Relaxed point defects in BiNbRb2O6 (P4mm)

Each is one defect in a periodic cell, named by the atoms that it adds and removes. Nearby atoms may have rearranged, and its site needn't be the most stable one. Unless it was free, the lattice is the bulk crystal's, which may come from another functional.

One interstitial Bi atom (Bi9Nb8O48Rb16, charge +5), loosely relaxed in r2SCAN:
81
Lattice="-11.6106 0 0 0 -11.6106 0 -5.8053 -5.8053 8.4766" pbc="T T T"
Bi -5.854 -11.629 0.031
Bi -5.723 -5.78 0.016
O -4.279 -4.265 0.017
O -1.512 -4.257 0.02
O -4.29 -1.485 0.014
O -4.38 -10.087 0.068
O -1.469 -10.138 0.104
O -1.476 -1.487 0.106
O -10.157 -9.997 0.206
Nb -2.928 -8.729 0.223
Nb -2.908 -2.872 0.158
O -7.607 -10.233 0.428
O -8.692 -3.279 1.755
O -5.793 -11.766 2.14
O -11.116 -11.505 2.144
Bi -9.23 -10.255 2.132
O -2.938 -8.679 2.098
O -8.825 -8.33 2.144
O -5.802 -5.817 2.13
O -11.574 -5.731 2.133
Rb -5.811 -2.994 2.128
Rb -11.508 -2.901 2.129
O -2.911 -2.884 2.137
Rb -8.36 -12.688 2.186
Rb -2.91 -11.578 2.151
Rb -5.839 -8.684 2.152
Rb -11.793 -8.491 2.159
Rb -8.699 -5.778 2.158
Rb -2.889 -5.802 2.152
O -7.586 -10.206 3.855
O -13.079 -10.119 4.142
O -10.14 -10.011 4.075
Nb -2.916 -2.864 4.107
O -13.072 -13.095 4.161
Bi -5.845 -11.611 4.24
O -4.374 -10.08 4.185
Bi -5.744 -5.753 4.248
O -10.042 -13.108 4.286
O -4.286 -13.092 4.252
Bi -11.599 -11.64 4.31
Nb -14.527 -8.704 4.324
O -13.118 -7.272 4.254
O -7.23 -7.288 4.324
O -4.31 -7.274 4.257
Bi -11.665 -5.744 4.27
O -7.319 -4.361 4.273
O -10.108 -4.315 4.301
O -4.277 -4.258 4.255
O -13.118 -4.247 4.252
O -7.22 -13.243 4.394
O -10.115 -7.224 4.398
Nb -8.699 -14.606 4.637
Nb -8.677 -8.449 4.56
Rb -14.518 -11.585 6.219
O -14.518 -8.751 6.225
O -5.858 -11.526 6.324
Rb -11.602 -8.691 6.35
O -14.467 -14.502 6.373
Rb -11.596 -14.492 6.379
Rb -5.79 -14.5 6.42
O -11.518 -11.594 6.365
Rb -8.689 -11.584 6.387
O -8.665 -8.689 6.388
Rb -5.786 -8.68 6.381
Rb -14.508 -5.792 6.388
O -11.656 -5.676 6.413
O -5.792 -5.734 6.361
O -8.713 -14.573 6.455
Rb -8.72 -5.77 6.531
Nb -14.482 -14.259 8.199
O -13.085 -10.234 8.247
O -15.959 -10.169 8.278
Nb -14.493 -8.873 8.342
O -13.018 -13.117 8.431
O -15.909 -13.028 8.39
O -13.056 -7.418 8.358
O -15.865 -7.269 8.443
Bi -5.795 -5.844 8.432
O -10.095 -13.092 8.472
O -7.309 -13.103 8.467
Bi -5.878 -11.576 8.473

One interstitial Bi atom (Bi9Nb8O48Rb16, charge +3), loosely relaxed in r2SCAN:
81
Lattice="-11.6106 0 0 0 -11.6106 0 -5.8053 -5.8053 8.4766" pbc="T T T"
O -4.276 -4.304 0.013
O -4.269 -1.528 0.005
O -1.511 -1.488 0.03
O -9.997 -10.271 0.079
O -1.377 -10.038 0.077
O -10.202 -7.522 0.223
Nb -8.716 -2.957 0.193
Nb -2.875 -2.922 0.197
O -3.245 -8.755 1.808
O -8.509 -8.863 1.98
Rb -8.49 -11.809 2.136
O -11.412 -11.596 2.123
O -5.696 -11.617 2.111
Rb -2.864 -11.552 2.131
Bi -10.475 -9.437 2.077
Rb -5.844 -8.734 2.141
Rb -8.706 -5.881 2.132
O -5.799 -5.871 2.11
Rb -3.037 -5.719 2.132
O -11.657 -5.552 2.135
O -8.7 -2.954 2.052
Rb -5.807 -2.917 2.141
O -2.884 -2.908 2.135
Rb -12.644 -7.912 2.206
Rb -11.572 -2.859 2.156
O -10.216 -7.55 3.995
O -9.975 -10.262 4.114
O -13.024 -9.988 4.125
O -10.112 -13.151 4.229
O -13.129 -13.073 4.22
O -7.259 -13.143 4.233
O -4.277 -13.124 4.249
Bi -5.771 -11.645 4.246
Bi -5.78 -5.798 4.227
O -10.054 -4.385 4.228
O -7.266 -4.334 4.17
O -4.276 -4.301 4.24
Nb -14.499 -2.919 4.228
Bi -11.612 -11.647 4.286
O -7.251 -10.122 4.253
O -4.27 -10.146 4.265
O -7.32 -7.271 4.268
O -4.358 -7.341 4.26
Bi -11.585 -5.812 4.282
O -13.087 -4.264 4.281
Nb -8.688 -14.543 4.375
Nb -8.565 -8.688 4.494
O -13.254 -7.162 4.484
Nb -14.565 -8.732 4.56
O -8.691 -14.559 6.242
Rb -11.575 -14.531 6.279
Rb -8.7 -11.608 6.34
O -11.63 -11.545 6.35
O -8.705 -8.693 6.325
O -11.468 -5.891 6.349
O -5.785 -5.8 6.332
O -14.511 -14.498 6.355
Rb -5.798 -14.525 6.384
Rb -14.506 -11.624 6.365
O -5.738 -11.613 6.355
O -14.543 -8.779 6.378
Rb -11.587 -8.718 6.385
Rb -5.793 -8.739 6.443
Rb -14.524 -5.81 6.423
Rb -8.66 -5.817 6.38
O -10.118 -15.995 8.271
O -13.028 -15.932 8.332
Nb -14.325 -14.494 8.271
O -10.201 -13.105 8.276
O -7.425 -13.025 8.303
O -13.11 -13.064 8.411
O -13.095 -7.348 8.444
Bi -5.815 -5.855 8.418
Nb -8.833 -14.554 8.462
Bi -11.582 -11.578 8.472
Bi -5.804 -11.645 8.454
O -15.882 -10.204 8.461
O -13.084 -10.145 8.457
O -7.286 -10.086 8.47
O -15.937 -7.361 8.466
Bi -11.582 -5.876 8.461

One interstitial Bi atom (Bi9Nb8O48Rb16, charge +4, atomic moments summing to 0.9 μB), loosely relaxed in r2SCAN:
81
Lattice="-11.6106 0 0 0 -11.6106 0 -5.8053 -5.8053 8.4766" pbc="T T T"
O -1.388 -10.058 0.031
Bi -5.777 -5.755 0.003
O -10.082 -4.401 0.008
O -4.271 -4.306 0.01
O -10.142 -1.521 0.039
O -4.266 -1.538 0.007
O -1.505 -1.504 0.049
O -9.986 -10.256 0.1
Nb -8.718 -2.963 0.193
Nb -2.871 -2.934 0.164
O -10.225 -7.582 0.307
O -3.247 -8.734 1.793
Rb -8.471 -11.848 2.148
O -5.722 -11.616 2.115
Rb -2.878 -11.541 2.124
O -11.472 -11.396 2.121
Bi -10.356 -9.432 2.062
O -8.428 -8.851 2.073
Rb -5.817 -8.738 2.147
Rb -8.709 -5.875 2.135
O -5.799 -5.867 2.109
Rb -3.004 -5.771 2.129
O -11.709 -5.629 2.135
O -8.696 -2.955 2.051
Rb -11.572 -2.875 2.147
Rb -5.809 -2.912 2.135
O -2.883 -2.918 2.127
Rb -12.618 -8.076 2.214
O -10.212 -7.552 3.973
O -10.02 -10.21 4.091
Nb -2.881 -2.923 4.14
O -13.115 -13.083 4.187
O -10.115 -13.113 4.188
O -7.26 -13.138 4.24
O -4.266 -13.127 4.239
O -13.066 -10.027 4.187
Bi -5.768 -5.777 4.223
O -10.067 -4.374 4.199
O -7.27 -4.328 4.174
O -4.269 -4.296 4.233
Bi -5.766 -11.656 4.255
Bi -11.633 -11.638 4.306
O -7.26 -10.122 4.296
O -4.3 -10.133 4.267
O -7.305 -7.258 4.287
O -4.363 -7.336 4.26
Bi -11.589 -5.832 4.263
O -13.091 -4.28 4.261
Nb -8.69 -14.551 4.363
Nb -8.528 -8.67 4.52
O -13.248 -7.195 4.452
Nb -14.581 -8.726 4.58
Rb -11.57 -14.533 6.25
O -8.716 -14.55 6.226
O -14.501 -14.488 6.346
Rb -8.69 -11.615 6.341
O -11.494 -5.854 6.341
O -5.769 -5.806 6.324
Rb -5.799 -14.524 6.38
Rb -14.507 -11.612 6.358
O -5.717 -11.639 6.376
O -11.611 -11.544 6.361
O -14.569 -8.756 6.396
Rb -11.59 -8.707 6.379
O -8.703 -8.687 6.351
Rb -14.513 -5.81 6.408
Rb -8.669 -5.804 6.38
Rb -5.787 -8.747 6.468
Nb -14.291 -14.486 8.2
O -10.137 -15.993 8.286
O -10.209 -13.102 8.266
O -7.417 -13.047 8.333
O -13.034 -15.914 8.352
Nb -8.849 -14.535 8.445
O -13.115 -13.044 8.412
O -13.089 -10.128 8.446
O -13.105 -7.332 8.434
Bi -5.84 -5.852 8.393
Bi -5.807 -11.668 8.475
O -7.287 -10.106 8.468
Bi -11.581 -5.886 8.464

O in place of one Rb atom (Bi8Nb8O49Rb15, charge +1), loosely relaxed in r2SCAN:
80
Lattice="-11.6106 0 0 0 -11.6106 0 -5.8053 -5.8053 8.4766" pbc="T T T"
Bi -11.585 -11.612 0.01
Bi -5.814 -11.612 0.005
Nb -8.708 -8.762 0.212
Nb -2.9 -8.711 0.152
Nb -2.9 -2.905 0.159
Nb -8.709 -2.85 0.22
O -2.905 -8.706 1.989
O -2.911 -2.899 1.998
O -11.638 -11.613 2.105
O -5.583 -11.63 2.1
Rb -2.836 -11.611 2.097
Rb -11.633 -8.724 2.102
O -8.742 -8.712 2.062
Rb -5.796 -8.713 2.109
O -11.585 -5.813 2.129
Rb -8.697 -5.809 2.105
O -5.783 -5.808 2.111
Rb -2.914 -5.81 2.111
Rb -11.634 -2.888 2.106
O -8.738 -2.886 2.074
Rb -5.798 -2.9 2.116
O -8.092 -11.617 3.268
O -7.548 -12.726 4.024
O -7.541 -10.484 3.961
O -10.194 -13.161 4.242
O -4.34 -13.195 4.228
O -13.136 -13.102 4.201
Bi -11.616 -11.615 4.203
Bi -5.595 -11.612 4.203
O -13.138 -10.12 4.193
O -10.188 -10.065 4.227
O -4.341 -10.023 4.209
O -7.27 -7.408 4.16
O -13.09 -7.313 4.181
O -4.289 -7.281 4.198
O -10.128 -7.242 4.204
Bi -11.673 -5.808 4.23
Bi -5.805 -5.812 4.222
O -10.132 -4.369 4.203
O -13.093 -4.302 4.173
O -4.295 -4.326 4.21
O -7.276 -4.211 4.154
Nb -8.854 -8.638 4.33
Nb -8.851 -2.981 4.327
Nb -14.486 -14.548 4.431
Nb -14.483 -8.679 4.433
O -8.675 -14.477 6.165
O -8.677 -8.741 6.165
O -14.496 -14.533 6.27
O -11.656 -11.615 6.33
O -5.883 -11.606 6.278
O -14.5 -8.686 6.272
O -11.608 -5.827 6.326
O -5.806 -5.829 6.332
Rb -11.621 -14.504 6.405
Rb -5.817 -14.528 6.374
Rb -14.499 -11.613 6.416
Rb -8.758 -11.61 6.396
Rb -11.624 -8.722 6.41
Rb -5.818 -8.698 6.378
Rb -14.526 -5.81 6.415
Rb -8.693 -5.81 6.382
O -15.941 -15.899 8.409
O -13.089 -15.908 8.437
O -10.113 -15.921 8.399
O -7.295 -15.918 8.402
O -15.926 -13.11 8.418
O -10.127 -13.102 8.425
O -7.297 -13.091 8.42
O -15.923 -10.11 8.444
O -10.127 -10.111 8.429
O -7.297 -10.123 8.42
O -15.943 -7.323 8.412
O -10.111 -7.294 8.393
O -7.297 -7.296 8.425
O -13.122 -13.113 8.476
Bi -17.402 -11.613 8.465
Bi -11.628 -11.612 8.463
O -13.124 -10.105 8.469
O -13.095 -7.308 8.467

O in place of one Rb atom (Bi8Nb8O49Rb15, charge -1), loosely relaxed in r2SCAN:
80
Lattice="-11.6106 0 0 0 -11.6106 0 -5.8053 -5.8053 8.4766" pbc="T T T"
Bi -11.581 -11.616 0.013
O -7.31 -7.306 -0.001
Bi -5.839 -0.006 0.007
Nb -2.907 -8.721 0.14
Nb -8.719 -8.744 0.21
Nb -8.712 -2.866 0.224
Nb -2.904 -2.902 0.166
O -2.911 -8.709 2.001
O -2.919 -2.897 2.013
O -5.61 -11.651 2.083
O -11.657 -11.595 2.106
Rb -2.864 -11.614 2.125
Rb -11.641 -8.717 2.114
Rb -5.802 -8.739 2.112
O -8.763 -8.639 2.059
O -11.6 -5.829 2.107
Rb -8.711 -5.789 2.112
O -5.795 -5.821 2.105
Rb -2.914 -5.816 2.118
Rb -11.605 -2.885 2.137
O -8.717 -2.911 2.065
Rb -5.811 -2.92 2.13
O -8.205 -11.11 2.8
O -7.614 -10.426 3.821
O -13.082 -13.117 4.212
O -10.089 -13.101 4.238
O -4.251 -13.105 4.221
Bi -5.756 -11.7 4.198
Bi -11.581 -11.616 4.203
O -13.133 -10.127 4.191
O -4.349 -10.071 4.215
O -7.259 -7.434 4.174
O -13.084 -7.305 4.208
O -4.293 -7.281 4.189
O -10.115 -7.228 4.222
Bi -11.657 -5.761 4.231
Bi -5.807 -5.827 4.225
O -7.349 -4.399 4.189
O -13.135 -4.299 4.159
O -10.146 -4.31 4.213
O -4.322 -4.299 4.219
O -7.22 -13.252 4.257
O -10.222 -10.023 4.272
Nb -8.842 -8.617 4.333
Nb -14.505 -14.524 4.422
Nb -8.708 -14.499 4.386
Nb -14.511 -8.726 4.401
O -14.519 -8.701 6.248
O -8.66 -8.747 6.175
O -14.502 -14.525 6.268
O -8.716 -14.531 6.257
O -11.642 -11.622 6.331
O -5.879 -11.541 6.324
O -11.626 -5.809 6.343
O -5.808 -5.832 6.345
Rb -11.608 -14.507 6.385
Rb -5.809 -14.536 6.389
Rb -14.512 -11.606 6.393
Rb -8.73 -11.616 6.358
Rb -11.641 -8.713 6.403
Rb -5.805 -8.704 6.381
Rb -14.525 -5.818 6.4
Rb -8.709 -5.803 6.391
O -15.932 -15.904 8.429
O -13.103 -15.885 8.416
O -10.122 -15.926 8.435
O -7.301 -15.925 8.42
O -15.914 -13.117 8.386
O -10.125 -13.104 8.43
O -7.311 -13.111 8.433
O -13.116 -10.112 8.45
O -10.12 -10.119 8.43
O -7.312 -10.108 8.44
O -15.936 -7.327 8.422
O -13.105 -7.324 8.443
O -10.11 -7.31 8.396
O -7.297 -7.301 8.445
Bi -11.624 -11.616 8.46
Bi -5.801 -11.612 8.459
O -15.915 -10.106 8.465

O in place of one Rb atom (Bi8Nb8O49Rb15, charge +2, atomic moments summing to 0.9 μB), loosely relaxed in r2SCAN:
80
Lattice="-11.6106 0 0 0 -11.6106 0 -5.8053 -5.8053 8.4766" pbc="T T T"
Bi -11.574 -11.624 0.023
O -10.104 -7.354 0.026
O -7.338 -7.35 0.035
Bi -11.603 -5.819 0.001
O -4.312 -4.3 0.01
O -1.512 -4.306 0
O -4.314 -1.507 0.012
O -1.511 -1.502 0.03
Bi -5.833 -0.01 0.002
Nb -2.898 -8.73 0.146
Nb -8.709 -2.868 0.229
Nb -2.904 -2.911 0.156
O -2.897 -8.713 1.991
O -11.587 -11.588 2.122
O -5.725 -11.591 2.106
Rb -2.88 -11.587 2.114
Rb -11.587 -8.726 2.112
Rb -5.752 -8.681 2.083
Rb -8.713 -5.859 2.115
Rb -2.917 -5.854 2.114
O -11.615 -5.818 2.134
O -5.813 -5.827 2.12
Rb -11.57 -2.89 2.127
O -8.724 -2.928 2.055
Rb -5.841 -2.931 2.123
O -2.902 -2.921 2.124
O -8.65 -9.14 2.242
O -8.063 -10.32 2.507
O -7.598 -10.261 3.826
Nb -2.893 -2.925 4.131
O -4.261 -13.151 4.239
O -13.102 -13.134 4.212
O -10.102 -13.097 4.227
O -7.268 -13.132 4.18
Bi -5.738 -11.73 4.188
Bi -11.589 -11.618 4.22
O -13.142 -10.141 4.178
O -4.423 -10.11 4.188
O -7.319 -7.448 4.225
O -13.097 -7.317 4.191
O -4.329 -7.31 4.183
O -10.134 -7.248 4.231
Bi -11.655 -5.768 4.235
Bi -5.813 -5.827 4.239
O -7.326 -4.368 4.188
O -13.132 -4.308 4.227
O -10.125 -4.325 4.2
O -4.298 -4.311 4.226
O -10.173 -10.034 4.35
Nb -8.722 -14.499 4.372
Nb -14.502 -8.716 4.385
Nb -8.879 -8.573 4.584
O -8.7 -14.508 6.229
O -14.531 -8.721 6.216
O -14.503 -14.525 6.307
Rb -11.572 -14.514 6.345
Rb -5.841 -14.538 6.339
O -11.647 -11.635 6.347
O -5.891 -11.566 6.278
O -11.598 -5.851 6.339
Rb -14.525 -11.588 6.354
Rb -8.737 -11.641 6.386
Rb -11.695 -8.728 6.441
O -8.71 -8.696 6.411
Rb -5.785 -8.717 6.396
Rb -14.529 -5.87 6.35
O -5.819 -5.846 6.352
Rb -8.701 -5.748 6.424
Nb -14.515 -14.562 8.161
O -15.906 -15.925 8.415
O -13.091 -15.91 8.403
O -10.119 -15.929 8.43
O -7.277 -15.917 8.428
O -10.12 -13.101 8.432
O -7.286 -13.093 8.42
O -15.935 -10.156 8.437
O -15.951 -7.349 8.418
O -13.115 -7.322 8.449
Bi -11.632 -11.627 8.473
O -13.134 -10.14 8.451

O in place of one Nb atom (Bi8Nb7O49Rb16, charge -1), loosely relaxed in r2SCAN:
80
Lattice="-11.6106 0 0 0 -11.6106 0 -5.8053 -5.8053 8.4766" pbc="T T T"
O -7.167 -10.254 0.024
O -7.18 -7.197 0.001
Bi -5.801 -5.811 0.006
Bi -0.103 -0.098 0.011
O -9.883 -9.946 0.092
Nb -2.927 -8.678 0.176
Nb -8.667 -2.929 0.172
Nb -2.944 -2.938 0.181
O -9.175 -8.87 0.456
O -8.833 -8.869 1.7
O -2.904 -8.71 2.036
O -8.713 -2.91 2.031
O -2.937 -2.915 2.007
Rb -8.67 -11.652 2.141
O -11.576 -11.584 2.104
O -5.765 -11.642 2.146
Rb -11.625 -8.673 2.131
Rb -5.889 -8.711 2.065
Rb -8.703 -5.892 2.068
O -11.618 -5.794 2.135
Rb -2.905 -11.597 2.167
O -5.785 -5.782 2.152
Rb -2.91 -5.832 2.175
Rb -11.59 -2.904 2.163
Rb -5.827 -2.906 2.178
O -13.085 -13.085 4.152
O -10.111 -13.107 4.214
O -7.303 -13.112 4.227
O -4.312 -13.087 4.2
Bi -11.606 -11.613 4.243
Bi -5.798 -11.612 4.226
O -13.1 -10.102 4.183
O -10.094 -10.099 4.18
O -7.331 -10.083 4.153
O -4.316 -10.097 4.213
O -13.106 -7.307 4.214
O -10.078 -7.338 4.153
O -7.318 -7.322 4.226
O -4.32 -7.3 4.227
Bi -11.604 -5.804 4.225
Bi -5.796 -5.804 4.231
O -13.088 -4.31 4.162
O -10.096 -4.319 4.202
O -7.303 -4.322 4.222
O -4.32 -4.318 4.195
Nb -14.506 -14.516 4.375
Nb -8.71 -14.525 4.42
Nb -14.52 -8.711 4.418
Nb -8.716 -8.72 4.529
O -14.504 -14.509 6.149
O -8.705 -14.525 6.275
O -11.564 -11.575 6.315
O -5.861 -11.535 6.311
O -14.524 -8.7 6.273
O -11.54 -5.859 6.297
Rb -5.721 -14.472 6.409
Rb -14.507 -11.69 6.434
Rb -8.715 -11.659 6.371
Rb -11.653 -8.711 6.366
O -8.736 -8.729 6.354
Rb -5.777 -8.691 6.368
Rb -8.697 -5.781 6.363
O -5.766 -5.77 6.377
Rb -14.47 -5.726 6.422
Rb -11.704 -14.526 6.465
O -9.983 -15.979 8.442
O -7.146 -15.895 8.442
O -10.054 -13.12 8.448
O -7.301 -13.113 8.447
O -15.98 -12.916 8.399
O -13.134 -10.073 8.436
O -15.995 -10.006 8.439
O -13.116 -7.335 8.444
O -10.149 -7.331 8.443
O -7.366 -7.35 8.439
Bi -5.846 -11.567 8.472
O -10.163 -10.147 8.452
O -7.355 -10.133 8.453
O -15.917 -7.155 8.455
Bi -11.573 -5.831 8.47

O in place of one Nb atom (Bi8Nb7O49Rb16, charge -3), loosely relaxed in r2SCAN:
80
Lattice="-11.6106 0 0 0 -11.6106 0 -5.8053 -5.8053 8.4766" pbc="T T T"
O -7.191 -7.199 0
O -4.355 -1.468 0.042
Nb -2.934 -8.713 0.176
Nb -8.683 -2.907 0.156
O -10.064 -9.906 0.322
O -10.099 -7.499 0.346
O -2.894 -2.914 1.947
Rb -5.949 -8.71 2.045
O -2.909 -8.712 2.036
O -8.722 -2.906 2.019
O -11.566 -11.553 2.104
O -5.816 -11.576 2.146
Rb -2.906 -11.604 2.116
Rb -8.666 -11.512 2.102
O -11.572 -5.857 2.103
Rb -8.665 -5.911 2.102
O -5.812 -5.834 2.141
Rb -2.906 -5.824 2.111
Rb -11.601 -2.904 2.085
Rb -5.814 -2.905 2.108
Rb -11.638 -8.711 2.255
O -8.693 -8.711 2.478
O -13.074 -13.085 4.072
O -4.318 -13.093 4.1
O -13.068 -4.338 4.055
O -4.32 -4.332 4.084
O -10.113 -13.109 4.167
O -7.31 -13.107 4.194
Bi -11.608 -11.612 4.231
Bi -5.797 -11.618 4.218
O -13.129 -10.119 4.219
O -4.307 -10.119 4.232
O -13.129 -7.304 4.233
O -4.311 -7.314 4.221
Bi -11.608 -5.812 4.23
Bi -5.796 -5.807 4.216
O -10.108 -4.317 4.165
O -7.307 -4.307 4.179
Nb -2.892 -2.906 4.176
Nb -8.705 -8.71 4.265
Nb -8.738 -14.52 4.372
O -10.129 -10.138 4.355
O -7.263 -10.14 4.394
Nb -14.534 -8.714 4.434
O -10.13 -7.286 4.383
O -7.269 -7.275 4.403
O -14.475 -14.533 5.961
O -8.734 -14.515 6.228
Rb -5.835 -14.516 6.227
O -5.701 -11.72 6.345
O -11.621 -11.639 6.304
O -14.542 -8.709 6.293
O -11.619 -5.778 6.307
O -5.696 -5.71 6.343
Rb -11.742 -14.518 6.441
Rb -14.488 -11.765 6.433
Rb -8.71 -11.628 6.359
Rb -11.617 -8.711 6.376
Rb -5.801 -8.709 6.39
Rb -8.71 -5.794 6.366
Rb -14.485 -5.675 6.425
O -8.732 -8.706 6.494
O -15.558 -14.501 8.119
O -10.041 -15.933 8.44
O -7.257 -15.869 8.385
O -7.251 -13.157 8.409
O -10.028 -13.086 8.429
O -15.92 -10.179 8.447
O -13.127 -10.076 8.418
O -7.3 -10.144 8.411
O -13.124 -7.35 8.44
O -7.304 -7.267 8.45
Bi -5.836 -17.398 8.461
O -13.007 -16.044 8.475
Bi -11.608 -11.616 8.465
Bi -5.838 -11.632 8.46
O -10.167 -10.142 8.471
Nb -8.71 -8.711 8.463
O -15.924 -7.258 8.451
Bi -11.608 -5.812 8.467

O in place of one Nb atom (Bi8Nb7O49Rb16, charge -2, atomic moments summing to 0.9 μB), loosely relaxed in r2SCAN:
80
Lattice="-11.6106 0 0 0 -11.6106 0 -5.8053 -5.8053 8.4766" pbc="T T T"
O -7.192 -7.203 0.001
O -4.391 -1.469 0.026
Nb -2.924 -8.712 0.167
Nb -8.66 -2.908 0.153
O -10.043 -9.848 0.298
O -10.069 -7.562 0.324
O -2.93 -2.914 1.95
O -2.899 -8.71 2.023
O -8.723 -2.905 2.013
O -11.542 -11.551 2.072
O -5.802 -11.588 2.144
Rb -2.913 -11.603 2.122
Rb -8.669 -11.516 2.102
Rb -5.931 -8.709 2.057
O -11.553 -5.872 2.075
Rb -8.67 -5.907 2.106
O -5.799 -5.819 2.141
Rb -2.91 -5.824 2.118
Rb -11.606 -2.905 2.089
Rb -5.816 -2.904 2.124
Rb -11.642 -8.714 2.264
O -8.682 -8.714 2.472
O -13.065 -4.338 4.048
O -13.071 -13.081 4.057
O -4.321 -13.086 4.128
O -4.324 -4.336 4.122
O -10.115 -13.108 4.167
O -7.306 -13.107 4.201
Bi -11.609 -11.615 4.233
Bi -5.8 -11.616 4.216
O -13.134 -10.123 4.211
O -4.315 -10.115 4.238
O -13.134 -7.299 4.229
O -4.317 -7.313 4.221
Bi -11.61 -5.81 4.234
Bi -5.797 -5.812 4.216
O -10.11 -4.315 4.162
O -7.307 -4.313 4.19
Nb -2.897 -2.907 4.176
O -10.136 -10.144 4.337
Nb -8.708 -8.713 4.256
Nb -8.735 -14.52 4.376
O -7.27 -10.147 4.395
Nb -14.534 -8.713 4.438
O -10.136 -7.285 4.352
O -7.268 -7.276 4.391
O -14.455 -14.523 5.961
O -8.717 -14.516 6.235
Rb -5.821 -14.517 6.239
O -11.614 -11.638 6.308
O -14.545 -8.706 6.296
O -11.609 -5.79 6.308
Rb -11.722 -14.52 6.428
Rb -14.493 -11.756 6.424
O -5.712 -11.711 6.372
Rb -8.714 -11.627 6.355
Rb -11.624 -8.71 6.368
Rb -5.814 -8.71 6.385
Rb -8.714 -5.8 6.36
Rb -14.489 -5.675 6.419
O -5.71 -5.721 6.374
O -8.754 -8.707 6.501
O -15.499 -14.502 8.137
O -10.001 -15.937 8.436
O -7.18 -15.873 8.405
O -10 -13.095 8.425
O -7.189 -13.149 8.424
O -15.939 -10.19 8.444
O -13.142 -10.076 8.421
O -7.341 -10.127 8.423
O -13.145 -7.339 8.44
O -15.943 -7.227 8.45
O -12.993 -16.022 8.472
Bi -11.604 -11.625 8.467
Bi -5.877 -11.565 8.459
O -10.193 -10.15 8.465
Nb -8.757 -8.713 8.462
O -7.351 -7.284 8.459
Bi -5.882 -5.86 8.463
Bi -11.606 -5.802 8.465

O in place of one Bi atom (Bi7Nb8O49Rb16, charge -1, atomic moments summing to 1.7 μB), loosely relaxed in r2SCAN:
80
Lattice="-11.6106 0 0 0 -11.6106 0 -5.8053 -5.8053 8.4766" pbc="T T T"
O -4.361 -7.185 0.01
Bi -5.823 -5.813 0.02
O -4.285 -4.276 0.007
Nb -8.652 -8.663 0.226
Nb -2.9 -8.698 0.182
Nb -2.969 -2.972 0.166
Nb -8.709 -2.888 0.181
O -1.253 -1.336 0.157
O -0.425 -11.929 0.468
O -11.71 -11.823 1.785
O -2.886 -2.88 2.007
Rb -8.807 -11.621 2.076
O -5.818 -11.608 2.109
Rb -2.909 -11.584 2.124
Rb -11.623 -8.817 2.074
O -8.695 -8.69 2.083
O -2.913 -8.69 2.069
O -11.604 -5.853 2.11
Rb -11.579 -2.95 2.134
O -8.694 -2.91 2.066
Rb -5.791 -8.716 2.17
Rb -8.721 -5.792 2.167
O -5.804 -5.793 2.168
Rb -2.88 -5.81 2.167
Rb -5.812 -2.877 2.164
O -10.171 -13.066 4.112
O -13.069 -10.165 4.104
O -4.264 -4.261 4.148
O -13.085 -13.083 4.174
O -7.322 -13.065 4.203
O -4.308 -13.083 4.207
Bi -5.809 -11.608 4.242
O -10.145 -10.145 4.162
O -7.315 -10.127 4.214
O -4.312 -10.133 4.213
O -13.071 -7.318 4.208
O -10.134 -7.316 4.227
O -7.341 -7.337 4.169
O -4.262 -7.334 4.174
Bi -11.606 -5.814 4.245
Bi -5.794 -5.792 4.212
O -13.088 -4.309 4.201
O -10.132 -4.314 4.219
O -7.339 -4.255 4.164
Nb -14.516 -14.521 4.412
Nb -8.698 -14.518 4.369
Bi -11.619 -11.616 4.359
Nb -14.52 -8.695 4.367
Nb -8.679 -8.685 4.411
O -8.77 -14.443 6.223
O -14.451 -8.763 6.223
O -5.797 -5.813 6.164
O -14.489 -14.483 6.252
O -8.685 -8.679 6.295
Rb -5.831 -14.618 6.426
Rb -11.614 -14.516 6.374
Rb -14.521 -11.613 6.374
O -11.583 -11.59 6.389
Rb -8.698 -11.599 6.364
O -5.799 -11.613 6.356
Rb -11.601 -8.694 6.365
Rb -5.757 -8.595 6.436
Rb -14.62 -5.826 6.431
O -11.603 -5.802 6.359
Rb -8.585 -5.76 6.444
O -15.855 -15.822 8.39
O -7.45 -15.734 8.392
O -13.094 -13.085 8.448
O -7.244 -10.001 8.418
O -15.752 -7.436 8.403
O -9.993 -7.23 8.434
O -13.186 -15.962 8.453
O -10.236 -15.848 8.46
O -15.969 -13.185 8.461
O -7.359 -12.976 8.45
Bi -5.81 -11.603 8.47
O -15.858 -10.229 8.459
O -13.003 -10.156 8.466
O -12.983 -7.349 8.454
Bi -11.597 -5.81 8.471
